Relaxed structures from a DFT study of an adlayer of SiH on Si-terminated NbSi2(10-12)

They can include metastable forms and reference structures, such as a clean host or a free molecule. Learned potentials proposed many of the starting structures, and made any amorphous part.

A slab (H6Nb27Si66), relaxed in rev-vdW-DF2 with the first 45 atoms held:
99
Lattice="14.3393 0 0 -4.658 10.7008 0 0 0 25" pbc="T T F"
Si 10.837 1.617 6
Si 6.56 2.243 6.037
Si -0.275 5.184 6
Si 9.787 5.81 6.037
Si 2.952 8.751 6
Si -1.325 9.377 6.037
Si 13.782 0.504 6.487
Si 2.67 4.071 6.487
Si 5.897 7.638 6.487
Nb 8.364 0.541 6.881
Si 4.105 1.081 6.863
Nb 11.592 4.108 6.881
Si 7.332 4.648 6.863
Nb 0.479 7.674 6.881
Si 10.559 8.215 6.863
Nb 0.284 2.986 7.313
Nb 3.511 6.553 7.313
Nb 6.738 10.12 7.313
Nb 1.702 0.082 7.744
Nb 4.929 3.648 7.744
Nb 8.156 7.215 7.744
Si 9.119 3.031 7.763
Si -1.993 6.598 7.763
Si 1.234 10.165 7.763
Si 12.238 1.901 8.138
Si 1.126 5.468 8.138
Si 4.353 9.035 8.138
Si 6.803 2.023 8.588
Si 2.526 2.649 8.626
Si 10.03 5.59 8.588
Si 5.753 6.216 8.626
Si -1.082 9.157 8.588
Si 8.981 9.783 8.626
Si 9.748 0.911 9.076
Si -1.364 4.478 9.076
Si 1.863 8.045 9.076
Nb 4.331 0.947 9.47
Si 0.071 1.487 9.451
Nb 7.558 4.514 9.47
Si 3.298 5.054 9.451
Nb 10.785 8.081 9.47
Si 6.525 8.621 9.451
Nb 10.589 3.393 9.901
Nb -0.523 6.96 9.901
Nb 2.704 10.526 9.901
Si 5.067 3.434 10.313
Si 8.333 7.012 10.316
Si -2.799 10.572 10.315
Nb 12.006 0.482 10.356
Nb 0.881 4.052 10.368
Nb 4.124 7.627 10.355
Si 8.231 2.276 10.707
Si 11.456 5.865 10.696
Si 0.348 9.413 10.701
Si 6.041 6.033 11.14
Si 2.779 2.449 11.178
Si 12.799 3.048 11.17
Si 1.705 6.545 11.175
Si 9.248 9.58 11.175
Si 4.956 10.189 11.174
Si 5.727 1.299 11.619
Si 8.933 4.86 11.638
Si -2.207 8.427 11.727
Nb 0.289 1.396 11.976
Nb 3.644 4.98 12.093
Nb 6.801 8.52 12.052
Si 10.403 1.921 12.201
Si -0.737 5.536 12.19
Si 2.547 9.099 12.199
Nb 3.295 0.207 12.436
Nb 6.522 3.776 12.402
Nb 9.773 7.318 12.448
Nb 11.165 4.478 12.84
Nb 7.944 0.913 12.901
Nb 0.052 8.066 12.879
Si 12.289 0.339 13.036
Si 4.405 7.487 13.048
Si 0.652 3.734 13.104
Si 7.472 6.229 13.348
Si -3.692 9.805 13.261
Si 4.157 2.585 13.398
Si 12.803 2.64 13.64
Si 2.102 6.733 13.579
Si 5.045 9.867 13.609
Si 0.964 10.51 13.635
Si 8.84 3.337 13.655
Si -2.16 6.85 13.685
Si 1.844 1.551 14.09
Si 5.385 5.437 14.089
Si 8.515 9.02 14.099
Si 2.55 4.165 14.346
Si 6.221 2.149 14.543
Si 9.419 5.536 14.565
H 1.434 1.459 15.533
H 5.103 5.367 15.566
H 8.183 8.905 15.56
H 2.535 4.423 15.815
H 6.352 2.421 16.014
H 9.618 5.819 16.024

A slab (H6Nb27Si66), relaxed in rev-vdW-DF2 with the first 45 atoms held:
99
Lattice="14.3393 0 0 -4.658 10.7008 0 0 0 25" pbc="T T F"
Si 10.837 1.617 6
Si 6.56 2.243 6.037
Si -0.275 5.184 6
Si 9.787 5.81 6.037
Si 2.952 8.751 6
Si -1.325 9.377 6.037
Si 13.782 0.504 6.487
Si 2.67 4.071 6.487
Si 5.897 7.638 6.487
Nb 8.364 0.541 6.881
Si 4.105 1.081 6.863
Nb 11.592 4.108 6.881
Si 7.332 4.648 6.863
Nb 0.479 7.674 6.881
Si 10.559 8.215 6.863
Nb 0.284 2.986 7.313
Nb 3.511 6.553 7.313
Nb 6.738 10.12 7.313
Nb 1.702 0.082 7.744
Nb 4.929 3.648 7.744
Nb 8.156 7.215 7.744
Si 9.119 3.031 7.763
Si -1.993 6.598 7.763
Si 1.234 10.165 7.763
Si 12.238 1.901 8.138
Si 1.126 5.468 8.138
Si 4.353 9.035 8.138
Si 6.803 2.023 8.588
Si 2.526 2.649 8.626
Si 10.03 5.59 8.588
Si 5.753 6.216 8.626
Si -1.082 9.157 8.588
Si 8.981 9.783 8.626
Si 9.748 0.911 9.076
Si -1.364 4.478 9.076
Si 1.863 8.045 9.076
Nb 4.331 0.947 9.47
Si 0.071 1.487 9.451
Nb 7.558 4.514 9.47
Si 3.298 5.054 9.451
Nb 10.785 8.081 9.47
Si 6.525 8.621 9.451
Nb 10.589 3.393 9.901
Nb -0.523 6.96 9.901
Nb 2.704 10.526 9.901
Nb 12.007 0.485 10.344
Si 5.101 3.445 10.302
Nb 0.894 4.052 10.344
Si 8.328 7.012 10.302
Nb 4.122 7.619 10.344
Si -2.784 10.579 10.302
Si 8.227 2.284 10.726
Si 11.454 5.851 10.725
Si 0.342 9.418 10.726
Si 2.803 2.47 11.16
Si 12.837 3.04 11.167
Si 6.031 6.038 11.16
Si 1.724 6.607 11.168
Si 9.258 9.605 11.16
Si 4.951 10.174 11.168
Si 5.712 1.29 11.661
Si 8.939 4.856 11.66
Si -2.173 8.424 11.66
Nb 0.37 1.417 12.03
Nb 3.597 4.984 12.03
Nb 6.824 8.55 12.03
Si 10.408 1.89 12.203
Si -0.704 5.457 12.203
Si 2.523 9.024 12.203
Nb 3.281 0.241 12.481
Nb 6.508 3.808 12.48
Nb 9.735 7.375 12.48
Nb 7.946 0.832 12.876
Nb 11.173 4.399 12.875
Nb 0.061 7.965 12.875
Si 12.286 0.357 13.006
Si 1.175 3.924 13.006
Si 4.401 7.491 13.006
Si 4.203 2.684 13.264
Si 7.431 6.25 13.264
Si -3.681 9.817 13.264
Si 12.931 2.674 13.597
Si 1.819 6.241 13.597
Si 5.046 9.808 13.597
Si 8.877 3.292 13.675
Si -2.236 6.857 13.674
Si 0.992 10.424 13.674
Si 2.088 1.961 14.107
Si 5.315 5.529 14.108
Si 8.542 9.096 14.108
Si 6.81 2.364 14.601
Si 10.035 5.931 14.6
Si -1.076 9.498 14.601
H 1.737 1.86 15.565
H 4.964 5.427 15.565
H 8.191 8.993 15.565
H 6.668 2.553 16.081
H 9.894 6.119 16.08
H -1.218 9.687 16.081

A slab (H9Nb27Si69), relaxed in rev-vdW-DF2 with the first 45 atoms held:
105
Lattice="14.3393 0 0 -4.658 10.7008 0 0 0 25" pbc="T T F"
Si 10.837 1.617 6
Si 6.56 2.243 6.037
Si -0.275 5.184 6
Si 9.787 5.81 6.037
Si 2.952 8.751 6
Si -1.325 9.377 6.037
Si 13.782 0.504 6.487
Si 2.67 4.071 6.487
Si 5.897 7.638 6.487
Nb 8.364 0.541 6.881
Si 4.105 1.081 6.863
Nb 11.592 4.108 6.881
Si 7.332 4.648 6.863
Nb 0.479 7.674 6.881
Si 10.559 8.215 6.863
Nb 0.284 2.986 7.313
Nb 3.511 6.553 7.313
Nb 6.738 10.12 7.313
Nb 1.702 0.082 7.744
Nb 4.929 3.648 7.744
Nb 8.156 7.215 7.744
Si 9.119 3.031 7.763
Si -1.993 6.598 7.763
Si 1.234 10.165 7.763
Si 12.238 1.901 8.138
Si 1.126 5.468 8.138
Si 4.353 9.035 8.138
Si 6.803 2.023 8.588
Si 2.526 2.649 8.626
Si 10.03 5.59 8.588
Si 5.753 6.216 8.626
Si -1.082 9.157 8.588
Si 8.981 9.783 8.626
Si 9.748 0.911 9.076
Si -1.364 4.478 9.076
Si 1.863 8.045 9.076
Nb 4.331 0.947 9.47
Si 0.071 1.487 9.451
Nb 7.558 4.514 9.47
Si 3.298 5.054 9.451
Nb 10.785 8.081 9.47
Si 6.525 8.621 9.451
Nb 10.589 3.393 9.901
Nb -0.523 6.96 9.901
Nb 2.704 10.526 9.901
Si 5.087 3.429 10.299
Nb 0.888 4.054 10.304
Si 8.31 7.022 10.322
Si -2.792 10.558 10.33
Nb 12.004 0.486 10.374
Nb 4.128 7.628 10.355
Si 8.206 2.285 10.738
Si 11.473 5.834 10.693
Si 0.324 9.432 10.688
Si 6.026 6.011 11.15
Si 1.73 6.598 11.123
Si 2.723 2.408 11.216
Si 12.823 2.992 11.191
Si 9.237 9.6 11.158
Si 4.914 10.207 11.209
Si 8.932 4.904 11.624
Si 5.7 1.313 11.709
Si -2.144 8.402 11.709
Nb 0.34 1.394 12.016
Nb 6.767 8.508 12.028
Nb 3.534 4.929 12.065
Si 2.575 9 12.144
Si 10.383 1.96 12.187
Si -0.688 5.499 12.194
Nb 6.497 3.8 12.417
Nb 9.806 7.359 12.422
Nb 3.331 0.194 12.461
Nb 11.179 4.479 12.847
Nb 0.13 7.982 12.829
Si 1.149 3.908 12.926
Nb 7.914 0.905 12.974
Si 4.428 7.439 13.05
Si 11.777 0.17 13.093
Si 4.177 2.676 13.184
Si -3.696 9.83 13.316
Si 7.339 6.244 13.386
Si 1.839 6.281 13.548
Si 1.01 10.231 13.511
Si -1.072 3.107 13.604
Si 8.928 3.41 13.625
Si 4.895 9.735 13.667
Si -2.312 6.766 13.754
Si 5.192 5.37 14.116
Si 8.398 8.752 14.081
Si 13.646 0.697 14.33
Si 9.405 5.75 14.525
Si 6.895 2.917 14.808
Si 3.986 1.221 15.075
Si -0.965 7.987 15.214
Si -2.108 9.985 15.155
Si 6.324 0.744 15.382
H 8.062 8.637 15.544
H 4.811 5.239 15.563
H 13.719 0.815 15.816
H 9.629 5.975 15.992
H 3.402 2.118 16.135
H 7.264 3.615 16.091
H -3.03 10.468 16.246
H -0.696 7.309 16.523
H 6.789 0.082 16.637

A slab (H9Nb27Si69), relaxed in rev-vdW-DF2 with the first 45 atoms held:
105
Lattice="14.3393 0 0 -4.658 10.7008 0 0 0 25" pbc="T T F"
Si 10.837 1.617 6
Si 6.56 2.243 6.037
Si -0.275 5.184 6
Si 9.787 5.81 6.037
Si 2.952 8.751 6
Si -1.325 9.377 6.037
Si 13.782 0.504 6.487
Si 2.67 4.071 6.487
Si 5.897 7.638 6.487
Nb 8.364 0.541 6.881
Si 4.105 1.081 6.863
Nb 11.592 4.108 6.881
Si 7.332 4.648 6.863
Nb 0.479 7.674 6.881
Si 10.559 8.215 6.863
Nb 0.284 2.986 7.313
Nb 3.511 6.553 7.313
Nb 6.738 10.12 7.313
Nb 1.702 0.082 7.744
Nb 4.929 3.648 7.744
Nb 8.156 7.215 7.744
Si 9.119 3.031 7.763
Si -1.993 6.598 7.763
Si 1.234 10.165 7.763
Si 12.238 1.901 8.138
Si 1.126 5.468 8.138
Si 4.353 9.035 8.138
Si 6.803 2.023 8.588
Si 2.526 2.649 8.626
Si 10.03 5.59 8.588
Si 5.753 6.216 8.626
Si -1.082 9.157 8.588
Si 8.981 9.783 8.626
Si 9.748 0.911 9.076
Si -1.364 4.478 9.076
Si 1.863 8.045 9.076
Nb 4.331 0.947 9.47
Si 0.071 1.487 9.451
Nb 7.558 4.514 9.47
Si 3.298 5.054 9.451
Nb 10.785 8.081 9.47
Si 6.525 8.621 9.451
Nb 10.589 3.393 9.901
Nb -0.523 6.96 9.901
Nb 2.704 10.526 9.901
Si 5.095 3.434 10.314
Si 8.311 6.997 10.316
Nb 4.122 7.609 10.328
Si -2.813 10.57 10.321
Nb 11.985 0.477 10.371
Nb 0.899 4.075 10.377
Si 8.222 2.287 10.699
Si 11.468 5.839 10.691
Si 0.345 9.41 10.688
Si 6.016 5.995 11.148
Si 2.802 2.451 11.156
Si 12.828 2.968 11.162
Si 1.732 6.665 11.214
Si 9.241 9.594 11.179
Si 4.924 10.174 11.21
Si 5.707 1.289 11.638
Si 8.916 4.852 11.644
Si -2.159 8.43 11.605
Nb 3.553 4.964 12.046
Nb 6.791 8.492 12.011
Nb 0.406 1.397 12.106
Si 2.517 9.076 12.113
Si 10.375 2.009 12.214
Si -0.692 5.537 12.212
Nb 3.287 0.185 12.431
Nb 6.494 3.753 12.447
Nb 9.759 7.321 12.426
Nb 7.923 0.908 12.9
Nb 11.168 4.553 12.879
Nb 0.066 8.085 12.884
Si 4.406 7.484 12.954
Si 11.812 0.225 13.101
Si 1.167 3.902 13.066
Si 4.221 2.673 13.344
Si 7.325 6.184 13.363
Si -3.705 9.704 13.395
Si -1.145 3.188 13.568
Si -2.266 6.964 13.638
Si 8.84 3.337 13.685
Si 1.797 6.248 13.664
Si 5.132 9.757 13.712
Si 0.917 10.494 13.742
Si 2.158 1.882 14.113
Si 5.167 5.426 14.098
Si 8.374 8.733 14.108
Si 13.705 0.548 14.376
Si 6.198 1.96 14.606
Si 9.313 5.578 14.571
Si -1.672 9.205 14.569
Si 1.7 8.336 15.009
Si 3.332 10.088 15.116
H 1.871 1.795 15.588
H 4.799 5.381 15.555
H 8.007 8.535 15.556
H 13.654 0.859 15.834
H 9.527 5.859 16.031
H -1.487 9.468 16.035
H 6.347 2.247 16.072
H 1.218 7.979 16.39
H 3.595 10.523 16.531

A slab (H9Nb27Si69), relaxed in rev-vdW-DF2 with the first 45 atoms held:
105
Lattice="14.3393 0 0 -4.658 10.7008 0 0 0 25" pbc="T T F"
Si 10.837 1.617 6
Si 6.56 2.243 6.037
Si -0.275 5.184 6
Si 9.787 5.81 6.037
Si 2.952 8.751 6
Si -1.325 9.377 6.037
Si 13.782 0.504 6.487
Si 2.67 4.071 6.487
Si 5.897 7.638 6.487
Nb 8.364 0.541 6.881
Si 4.105 1.081 6.863
Nb 11.592 4.108 6.881
Si 7.332 4.648 6.863
Nb 0.479 7.674 6.881
Si 10.559 8.215 6.863
Nb 0.284 2.986 7.313
Nb 3.511 6.553 7.313
Nb 6.738 10.12 7.313
Nb 1.702 0.082 7.744
Nb 4.929 3.648 7.744
Nb 8.156 7.215 7.744
Si 9.119 3.031 7.763
Si -1.993 6.598 7.763
Si 1.234 10.165 7.763
Si 12.238 1.901 8.138
Si 1.126 5.468 8.138
Si 4.353 9.035 8.138
Si 6.803 2.023 8.588
Si 2.526 2.649 8.626
Si 10.03 5.59 8.588
Si 5.753 6.216 8.626
Si -1.082 9.157 8.588
Si 8.981 9.783 8.626
Si 9.748 0.911 9.076
Si -1.364 4.478 9.076
Si 1.863 8.045 9.076
Nb 4.331 0.947 9.47
Si 0.071 1.487 9.451
Nb 7.558 4.514 9.47
Si 3.298 5.054 9.451
Nb 10.785 8.081 9.47
Si 6.525 8.621 9.451
Nb 10.589 3.393 9.901
Nb -0.523 6.96 9.901
Nb 2.704 10.526 9.901
Si 5.084 3.438 10.321
Si 8.315 7.007 10.334
Si -2.811 10.557 10.305
Nb 12.001 0.483 10.399
Nb 0.893 4.054 10.376
Nb 4.131 7.623 10.375
Si 8.205 2.273 10.702
Si 11.464 5.832 10.734
Si 0.265 9.422 10.713
Si 2.82 2.442 11.149
Si 12.812 2.966 11.105
Si 6.041 5.998 11.162
Si 1.716 6.593 11.182
Si 9.257 9.555 11.158
Si 4.953 10.214 11.256
Si 5.699 1.279 11.65
Si 8.949 4.852 11.642
Si -2.18 8.415 11.655
Si 2.414 8.943 11.825
Nb 0.392 1.38 12.022
Si 10.351 1.941 12.055
Nb 3.576 4.961 12.052
Nb 6.783 8.53 12.102
Si -0.68 5.565 12.18
Nb 3.262 0.176 12.426
Nb 6.513 3.741 12.444
Nb 9.735 7.304 12.468
Nb 7.915 0.878 12.926
Nb 11.193 4.447 12.938
Nb 0.105 8.039 12.924
Si 4.387 7.443 13.025
Si 12.466 0.419 13.099
Si 1.371 3.774 13.108
Si 4.111 2.675 13.401
Si -0.942 3.281 13.401
Si 7.39 6.18 13.39
Si -3.756 9.772 13.366
Si 1.669 6.131 13.631
Si 8.798 3.334 13.72
Si -2.28 6.94 13.673
Si 5.111 9.861 13.739
Si 0.79 10.678 13.808
Si 5.226 5.368 14.108
Si 8.454 8.944 14.139
Si 2.038 1.704 14.163
Si 2.672 9.073 14.166
Si 6.159 2.155 14.602
Si 9.384 5.527 14.635
Si -1.73 9.204 14.571
Si 11.595 2.091 14.657
Si 9.452 1.176 15.056
H 1.652 1.599 15.611
H 4.895 5.317 15.574
H 8.143 8.885 15.608
H 2.778 8.898 15.656
H 12.402 2.017 15.94
H -1.512 9.485 16.032
H 6.402 2.414 16.06
H 9.556 5.784 16.106
H 9.068 0.881 16.479

A slab (H9Nb27Si69), relaxed in rev-vdW-DF2 with the first 45 atoms held:
105
Lattice="14.3393 0 0 -4.658 10.7008 0 0 0 25" pbc="T T F"
Si 10.837 1.617 6
Si 6.56 2.243 6.037
Si -0.275 5.184 6
Si 9.787 5.81 6.037
Si 2.952 8.751 6
Si -1.325 9.377 6.037
Si 13.782 0.504 6.487
Si 2.67 4.071 6.487
Si 5.897 7.638 6.487
Nb 8.364 0.541 6.881
Si 4.105 1.081 6.863
Nb 11.592 4.108 6.881
Si 7.332 4.648 6.863
Nb 0.479 7.674 6.881
Si 10.559 8.215 6.863
Nb 0.284 2.986 7.313
Nb 3.511 6.553 7.313
Nb 6.738 10.12 7.313
Nb 1.702 0.082 7.744
Nb 4.929 3.648 7.744
Nb 8.156 7.215 7.744
Si 9.119 3.031 7.763
Si -1.993 6.598 7.763
Si 1.234 10.165 7.763
Si 12.238 1.901 8.138
Si 1.126 5.468 8.138
Si 4.353 9.035 8.138
Si 6.803 2.023 8.588
Si 2.526 2.649 8.626
Si 10.03 5.59 8.588
Si 5.753 6.216 8.626
Si -1.082 9.157 8.588
Si 8.981 9.783 8.626
Si 9.748 0.911 9.076
Si -1.364 4.478 9.076
Si 1.863 8.045 9.076
Nb 4.331 0.947 9.47
Si 0.071 1.487 9.451
Nb 7.558 4.514 9.47
Si 3.298 5.054 9.451
Nb 10.785 8.081 9.47
Si 6.525 8.621 9.451
Nb 10.589 3.393 9.901
Nb -0.523 6.96 9.901
Nb 2.704 10.526 9.901
Si 5.082 3.441 10.324
Si 8.294 6.992 10.316
Si -2.798 10.565 10.303
Nb 11.995 0.485 10.369
Nb 0.898 4.059 10.381
Nb 4.103 7.621 10.403
Si 8.245 2.281 10.68
Si 11.454 5.849 10.698
Si 0.329 9.404 10.7
Si 9.26 9.577 11.144
Si 2.79 2.42 11.155
Si 12.835 3.043 11.165
Si 6.008 6.007 11.185
Si 1.701 6.625 11.182
Si 4.944 10.124 11.235
Si 5.696 1.292 11.626
Si 8.966 4.85 11.613
Si -2.172 8.419 11.652
Nb 0.336 1.364 12.044
Nb 3.526 4.916 12.032
Nb 6.868 8.519 12.103
Si 2.466 9.149 12.066
Si 10.43 1.955 12.189
Si -0.731 5.506 12.17
Nb 3.283 0.165 12.412
Nb 6.539 3.735 12.446
Nb 9.74 7.321 12.408
Nb 7.927 0.971 12.888
Nb 11.196 4.489 12.882
Nb 0.112 8.065 12.928
Si 12.316 0.364 13.058
Si 1.052 3.744 13.07
Si 3.926 7.263 13.151
Si 4.09 2.626 13.368
Si 7.416 6.113 13.389
Si -3.649 9.783 13.361
Si 12.962 2.784 13.611
Si 8.885 3.384 13.649
Si 1.541 6.003 13.57
Si -2.288 6.936 13.665
Si 5.43 10.315 13.668
Si 0.935 10.518 13.702
Si 2.001 1.731 14.124
Si 5.147 5.146 14.114
Si 8.611 8.997 14.101
Si 5.86 7.686 14.381
Si 6.099 2.014 14.584
Si 9.456 5.673 14.567
Si -1.689 9.145 14.591
Si 2.212 8.194 14.751
Si 3.518 10.202 15.036
H 1.636 1.621 15.577
H 4.783 4.973 15.564
H 8.335 8.93 15.58
H 5.849 7.853 15.862
H 6.314 2.274 16.046
H 9.614 5.93 16.036
H -1.492 9.449 16.048
H 2.261 7.428 16.059
H 3.751 10.585 16.471

A slab (H12Nb27Si72), relaxed in rev-vdW-DF2 with the first 45 atoms held:
111
Lattice="14.3393 0 0 -4.658 10.7008 0 0 0 25" pbc="T T F"
Si 10.837 1.617 6
Si 6.56 2.243 6.037
Si -0.275 5.184 6
Si 9.787 5.81 6.037
Si 2.952 8.751 6
Si -1.325 9.377 6.037
Si 13.782 0.504 6.487
Si 2.67 4.071 6.487
Si 5.897 7.638 6.487
Nb 8.364 0.541 6.881
Si 4.105 1.081 6.863
Nb 11.592 4.108 6.881
Si 7.332 4.648 6.863
Nb 0.479 7.674 6.881
Si 10.559 8.215 6.863
Nb 0.284 2.986 7.313
Nb 3.511 6.553 7.313
Nb 6.738 10.12 7.313
Nb 1.702 0.082 7.744
Nb 4.929 3.648 7.744
Nb 8.156 7.215 7.744
Si 9.119 3.031 7.763
Si -1.993 6.598 7.763
Si 1.234 10.165 7.763
Si 12.238 1.901 8.138
Si 1.126 5.468 8.138
Si 4.353 9.035 8.138
Si 6.803 2.023 8.588
Si 2.526 2.649 8.626
Si 10.03 5.59 8.588
Si 5.753 6.216 8.626
Si -1.082 9.157 8.588
Si 8.981 9.783 8.626
Si 9.748 0.911 9.076
Si -1.364 4.478 9.076
Si 1.863 8.045 9.076
Nb 4.331 0.947 9.47
Si 0.071 1.487 9.451
Nb 7.558 4.514 9.47
Si 3.298 5.054 9.451
Nb 10.785 8.081 9.47
Si 6.525 8.621 9.451
Nb 10.589 3.393 9.901
Nb -0.523 6.96 9.901
Nb 2.704 10.526 9.901
Si 5.072 3.437 10.31
Si 8.288 6.999 10.314
Si -2.79 10.569 10.318
Nb 11.998 0.487 10.388
Nb 0.892 4.052 10.405
Nb 4.1 7.62 10.389
Si 8.241 2.266 10.711
Si 11.451 5.839 10.686
Si 0.343 9.42 10.669
Si 9.277 9.566 11.143
Si 4.933 10.116 11.14
Si 2.804 2.421 11.164
Si 12.837 3.054 11.212
Si 6.011 6.019 11.159
Si 1.706 6.642 11.186
Si 9.009 4.86 11.574
Si -2.186 8.424 11.623
Si 5.7 1.292 11.709
Nb 0.332 1.361 12.019
Nb 3.508 4.946 12.059
Si -0.733 5.554 12.078
Nb 6.808 8.485 12.146
Si 2.466 9.137 12.145
Si 10.427 1.943 12.188
Nb 6.526 3.777 12.392
Nb 9.75 7.299 12.394
Nb 3.276 0.172 12.476
Nb 0.037 8.03 12.805
Nb 11.241 4.49 12.919
Nb 7.938 1.012 12.996
Si 12.363 0.188 13.05
Si 1.046 3.791 13.091
Si 4.046 7.35 13.138
Si 7.531 6.049 13.332
Si 4.139 2.639 13.377
Si -3.683 9.802 13.362
Si 5.42 10.393 13.509
Si 12.738 2.426 13.635
Si 8.852 3.453 13.64
Si 1.663 6.082 13.649
Si 0.875 10.324 13.637
Si -2.34 6.939 13.708
Si 1.978 1.794 14.119
Si 5.157 5.188 14.1
Si 8.65 8.9 14.143
Si 6.048 7.496 14.419
Si -0.93 4.433 14.504
Si 9.536 5.688 14.574
Si -1.679 9.064 14.582
Si 6.37 2.794 14.78
Si 0.949 7.712 15.215
Si 6.512 0.591 15.433
Si 3.232 8.054 15.372
Si 4.037 10.268 15.404
H 4.671 4.9 15.499
H 1.635 1.71 15.581
H 8.381 8.835 15.621
H 6.049 7.881 15.858
H 6.92 3.551 15.972
H -0.628 4.635 15.957
H 9.661 5.938 16.047
H -1.442 9.363 16.035
H 0.314 7.111 16.443
H 3.823 7.252 16.495
H 9.441 0.097 16.594
H 6.105 0.338 16.86

A slab (H12Nb27Si72), relaxed in rev-vdW-DF2 with the first 45 atoms held:
111
Lattice="14.3393 0 0 -4.658 10.7008 0 0 0 25" pbc="T T F"
Si 10.837 1.617 6
Si 6.56 2.243 6.037
Si -0.275 5.184 6
Si 9.787 5.81 6.037
Si 2.952 8.751 6
Si -1.325 9.377 6.037
Si 13.782 0.504 6.487
Si 2.67 4.071 6.487
Si 5.897 7.638 6.487
Nb 8.364 0.541 6.881
Si 4.105 1.081 6.863
Nb 11.592 4.108 6.881
Si 7.332 4.648 6.863
Nb 0.479 7.674 6.881
Si 10.559 8.215 6.863
Nb 0.284 2.986 7.313
Nb 3.511 6.553 7.313
Nb 6.738 10.12 7.313
Nb 1.702 0.082 7.744
Nb 4.929 3.648 7.744
Nb 8.156 7.215 7.744
Si 9.119 3.031 7.763
Si -1.993 6.598 7.763
Si 1.234 10.165 7.763
Si 12.238 1.901 8.138
Si 1.126 5.468 8.138
Si 4.353 9.035 8.138
Si 6.803 2.023 8.588
Si 2.526 2.649 8.626
Si 10.03 5.59 8.588
Si 5.753 6.216 8.626
Si -1.082 9.157 8.588
Si 8.981 9.783 8.626
Si 9.748 0.911 9.076
Si -1.364 4.478 9.076
Si 1.863 8.045 9.076
Nb 4.331 0.947 9.47
Si 0.071 1.487 9.451
Nb 7.558 4.514 9.47
Si 3.298 5.054 9.451
Nb 10.785 8.081 9.47
Si 6.525 8.621 9.451
Nb 10.589 3.393 9.901
Nb -0.523 6.96 9.901
Nb 2.704 10.526 9.901
Si 5.082 3.437 10.298
Si 8.29 7.007 10.318
Si -2.801 10.565 10.321
Nb 11.988 0.485 10.357
Nb 0.905 4.059 10.364
Nb 4.099 7.623 10.393
Si 8.237 2.268 10.71
Si 11.469 5.834 10.687
Si 0.345 9.417 10.671
Si 12.845 2.987 11.137
Si 2.816 2.43 11.15
Si 6.01 6.03 11.152
Si 1.704 6.635 11.185
Si 9.251 9.591 11.167
Si 4.924 10.14 11.151
Si 8.992 4.853 11.578
Si -2.148 8.396 11.602
Si 5.7 1.288 11.702
Nb 3.524 4.955 12.023
Nb 0.39 1.369 12.133
Nb 6.788 8.516 12.144
Si 10.392 2.007 12.228
Si -0.687 5.499 12.197
Si 2.466 9.149 12.164
Nb 6.515 3.783 12.388
Nb 9.759 7.325 12.399
Nb 3.282 0.172 12.455
Nb 0.056 8.022 12.817
Nb 11.198 4.527 12.877
Si 12.104 0.342 12.966
Nb 7.912 1.016 13.002
Si 1.184 3.805 13.029
Si 3.979 7.335 13.163
Si 4.218 2.675 13.34
Si 7.509 6.068 13.327
Si -3.625 9.672 13.348
Si -1.149 3.183 13.571
Si 0.86 10.333 13.634
Si 5.315 10.302 13.565
Si 8.852 3.441 13.673
Si 1.624 6.035 13.66
Si -2.312 6.93 13.685
Si 2.163 1.836 14.137
Si 5.144 5.207 14.088
Si 8.528 8.779 14.141
Si 13.86 0.483 14.448
Si 6.001 7.517 14.408
Si 9.496 5.659 14.576
Si -1.616 9.088 14.575
Si 6.388 2.804 14.777
Si 0.909 7.607 15.252
Si 6.455 0.604 15.445
Si 3.175 8.016 15.423
H 4.644 4.913 15.481
Si 3.96 10.242 15.461
H 1.904 1.775 15.619
H 8.331 8.485 15.608
H 13.647 0.903 15.866
H 5.993 7.868 15.855
H 6.886 3.581 15.975
H 9.625 5.939 16.042
H -1.441 9.38 16.038
H 0.235 6.963 16.435
H 3.809 7.235 16.537
H 9.374 0.07 16.646
H 6.043 0.368 16.874
